Relaxed structures: Im-3m Li(110) on Pm-3m TmAu(110)

4 cells of Li(110) on 2 of TmAu(110), with [1-11] along [1-11]; the film is strained by +1.0% and +1.0% in the plane and −0.8% along its normal. The learned potential PET-MAD placed the film on the substrate, for up to three pairs of terminations. DFT then relaxed up to 6 Å on each side of the interface, with the rest of the substrate held and the rest of the film rigid, and the same atoms of each slab alone.

The interface (Au10Li20Tm10), relaxed in r2SCAN+rVV10:
40
Lattice="3.5095 4.9633 0 -3.5095 4.9633 0 0 0 35.84" pbc="T T F"
Tm -0.001 4.962 6.755
Tm 3.509 4.962 6.755
Au 1.75 2.479 7.064
Au 1.75 7.443 7.064
Au -1.755 4.957 9.249
Au 1.754 4.957 9.249
Tm -0.003 2.475 9.447
Tm -0.003 7.438 9.447
Tm 0 0 11.995
Au -1.755 2.482 11.995
Au 1.755 2.482 11.995
Tm 0 4.963 11.995
Au -1.76 4.963 14.442
Au 1.759 4.962 14.442
Tm 0 2.481 14.471
Tm 0.001 7.445 14.47
Tm 0 0 16.87
Au -1.755 2.482 16.926
Tm 0 4.963 16.859
Au -1.754 7.445 16.923
Li 0.003 2.491 19.079
Li 0 7.45 19.079
Li -1.752 4.974 19.652
Li 1.753 4.978 19.652
Li -1.751 2.503 21.759
Li 1.756 2.503 21.758
Li 0.002 0.021 21.989
Li 0.002 4.987 21.994
Li 0.002 2.504 24.319
Li -1.753 4.986 24.319
Li 1.757 4.986 24.319
Li 0.002 7.468 24.319
Li 0.002 0.008 26.722
Li -1.753 2.489 26.722
Li 1.756 2.489 26.722
Li 0.002 4.971 26.722
Li -0.001 2.505 29.073
Li -1.756 4.986 29.073
Li 1.754 4.986 29.073
Li -0.001 7.468 29.073

The strained slab of Im-3m Li(110) alone (Li20), relaxed in r2SCAN+rVV10:
20
Lattice="3.5095 4.9633 0 -3.5095 4.9633 0 0 0 23.04" pbc="T T F"
Li 0.002 2.503 6.769
Li -1.752 4.985 6.772
Li 1.76 4.981 6.768
Li 0.007 7.465 6.768
Li -1.744 2.486 9.121
Li -3.504 4.965 9.127
Li 0.006 4.967 9.128
Li -1.749 7.446 9.12
Li 0.008 2.514 11.518
Li -1.747 4.995 11.518
Li 1.763 4.995 11.518
Li 0.008 7.477 11.518
Li 0.008 0.017 13.921
Li -1.747 2.499 13.921
Li 1.762 2.499 13.921
Li 0.008 4.98 13.921
Li 0.005 2.514 16.272
Li -1.75 4.996 16.272
Li 1.76 4.996 16.272
Li 0.005 7.477 16.272
